Relaxed structures from a DFT study of perovskite SrZrO3; (110) film at -2% biaxial strain

They can include metastable forms, forms that only their symmetry keeps from distorting, and reference structures, such as a clean host or a free molecule. Many lattices were held, and may come from another functional. Learned potentials proposed many of the starting structures, and made any amorphous part.

A crystal, started in the perovskite structure (SrZrO3), relaxed in PBEsol while clamped as a (110) film:
{"group": "Pnma", "cell": {"a": 5.893, "b": 8.015, "c": 5.668}, "sites": [["O", "4c", 0.0242, 0.75, 0.0828], ["O", "8d", 0.2135, 0.5431, 0.7118], ["Sr", "4c", 0.0399, 0.25, 0.4901], ["Zr", "4a", 0, 0, 0]]}

A crystal, started in the perovskite structure (SrZrO3), relaxed in r2SCAN+rVV10 while clamped as a (110) film:
{"group": "Pnma", "cell": {"a": 5.903, "b": 8.036, "c": 5.683}, "sites": [["O", "4c", 0.0227, 0.75, 0.0807], ["O", "8d", 0.2139, 0.5419, 0.7121], ["Sr", "4c", 0.0381, 0.25, 0.4908], ["Zr", "4a", 0, 0, 0]]}

A crystal, started in the perovskite structure (SrZrO3), relaxed in LDA while clamped as a (110) film:
{"group": "Pnma", "cell": {"a": 5.849, "b": 7.948, "c": 5.62}, "sites": [["O", "4c", 0.0259, 0.75, 0.0853], ["O", "8d", 0.2122, 0.5444, 0.7104], ["Sr", "4c", 0.0421, 0.25, 0.4895], ["Zr", "4a", 0, 0, 0]]}
